Relaxed surfaces of CaCuGe2 (Cmcm)

Miller indices refer to the conventional cell with roughly a = 4.2 Å, b = 17.9 Å, c = 4.1 Å. A slab's termination, or an adsorbate's site, needn't be the most stable one. Unless it was free, the lattice is the bulk crystal's, which may come from another functional.

A (010) slab with Ca2Ge6 beyond the crystal's formula (6 Ca, 4 Cu and 14 Ge atoms), relaxed in r2SCAN:
24
Lattice="5.8486 0 0 0.2958 5.8411 0 0 0 27.7268" pbc="T T F"
Ca 0.99 5.111 7.856
Ge 0.842 2.19 8.512
Ge 3.766 2.19 8.468
Ge 3.914 5.111 8.517
Ge 2.249 0.749 10.119
Ge 5.283 3.631 10.119
Ca 5.15 0.735 11.343
Ca 2.383 3.646 11.343
Cu 2.235 0.738 12.486
Cu 5.297 3.643 12.486
Ge 3.766 2.19 13.837
Ge 0.99 5.111 13.825
Ge 0.842 2.19 13.902
Ge 3.914 5.111 13.89
Cu 5.149 0.723 15.241
Cu 2.383 3.658 15.241
Ca 2.235 0.726 16.384
Ca 5.297 3.655 16.384
Ge 5.135 0.711 17.607
Ge 2.397 3.67 17.607
Ge 3.766 2.19 19.21
Ge 0.99 5.111 19.215
Ge 3.914 5.111 19.259
Ca 0.842 2.19 19.871

A (010) slab with Ca2Ge6 beyond the crystal's formula (6 Ca, 4 Cu and 14 Ge atoms), relaxed in r2SCAN:
24
Lattice="4.0296 0 0 0 8.4777 0 0 0 27.7268" pbc="T T F"
Ca 1.007 0.077 7.868
Ge 1.007 4.313 8.411
Ge 3.022 2.222 8.512
Ge 3.022 6.431 8.54
Ge 1.007 2.18 10.108
Ge 1.007 6.439 10.123
Ca 3.022 0.075 11.347
Ca 3.022 4.313 11.288
Cu 1.007 2.268 12.475
Cu 1.007 6.462 12.499
Ge 1.007 0.102 13.809
Ge 1.007 4.328 13.839
Ge 3.022 2.03 13.888
Ge 3.022 6.256 13.917
Cu 3.022 8.374 15.228
Cu 3.022 4.09 15.252
Ca 1.007 2.046 16.438
Ca 1.007 6.284 16.38
Ge 3.022 4.178 17.618
Ge 3.022 8.397 17.603
Ge 1.007 4.137 19.215
Ge 1.007 8.405 19.186
Ge 3.022 2.045 19.315
Ca 3.022 6.281 19.859

A (010) slab with Ge4 beyond the crystal's formula (2 Ca, 2 Cu and 8 Ge atoms), relaxed in r2SCAN:
12
Lattice="4.0296 0 0 0 4.2388 0 0 0 26.7265" pbc="T T F"
Ge 1.007 0 7.163
Ge 1.007 2.119 8.848
Ge 3.022 0 8.909
Cu 3.022 2.119 10.285
Ca 1.007 0 11.456
Ge 3.022 2.119 12.651
Ge 1.007 2.119 14.076
Ca 3.022 0 15.27
Cu 1.007 2.119 16.441
Ge 1.007 0 17.818
Ge 3.022 2.119 17.878
Ge 3.022 0 19.564

A (010) slab (6 Ca, 6 Cu and 12 Ge atoms), relaxed in r2SCAN:
24
Lattice="4.2388 0 0 0 8.0593 0 0 0 27.7268" pbc="T T F"
Ca 0 3.081 7.835
Ge 2.119 5.087 8.425
Ge 2.119 1.072 8.552
Cu 0 6.286 8.917
Ge 2.119 7.104 10.013
Ge 2.119 3.055 10.088
Ca 0 1.023 11.202
Ca 0 4.981 11.413
Cu 2.119 7.054 12.435
Cu 2.119 3.029 12.473
Ge 0 7.052 13.803
Ge 2.119 1.019 13.869
Ge 0 3.011 13.858
Ge 2.119 5.037 13.924
Cu 0 1 15.254
Cu 0 5.035 15.292
Ca 2.119 7.108 16.314
Ca 2.119 3.007 16.525
Ge 0 0.975 17.639
Ge 0 4.985 17.713
Cu 2.119 5.803 18.81
Ge 0 2.958 19.175
Ge 0 7.002 19.302
Ca 2.119 0.948 19.892

A (010) slab with Ca2Ge2 beyond the crystal's formula (4 Ca, 2 Cu and 6 Ge atoms), relaxed in r2SCAN:
12
Lattice="4.0296 0 0 0 4.2388 0 0 0 27.7268" pbc="T T F"
Ca 1.007 0 7.948
Ge 3.022 2.119 8.573
Ge 1.007 2.119 10.118
Ca 3.022 0 11.277
Cu 1.007 2.119 12.489
Ge 1.007 0 13.833
Ge 3.022 2.119 13.894
Cu 3.022 0 15.237
Ca 1.007 2.119 16.45
Ge 3.022 0 17.609
Ge 1.007 0 19.154
Ca 3.022 2.119 19.778

A (010) slab with Ca4Ge6 beyond the crystal's formula (8 Ca, 4 Cu and 14 Ge atoms), relaxed in r2SCAN:
26
Lattice="4.2388 0 0 0 8.0593 0 0 0 32.9169" pbc="T T F"
Ge 0 1.01 8.943
Ca 2.119 2.986 10.116
Ca 2.119 7.09 10.113
Ge 0 5.035 11.134
Ge 0 1.008 11.323
Ge 0 3.072 12.697
Ge 0 7.001 12.685
Ca 2.119 5.035 13.845
Ca 2.119 1.012 13.903
Cu 0 7.042 15.048
Cu 0 3.036 15.07
Ge 2.119 3.031 16.43
Ge 2.119 7.039 16.415
Ge 0 0.998 16.487
Ge 0 5.05 16.502
Cu 2.119 0.993 17.847
Cu 2.119 5.047 17.869
Ca 0 3.018 19.014
Ca 0 7.054 19.072
Ge 2.119 0.957 20.22
Ge 2.119 5.088 20.232
Ge 2.119 3.021 21.594
Ge 2.119 7.053 21.783
Ca 0 1.043 22.801
Ca 0 4.999 22.804
Ge 2.119 3.02 23.974
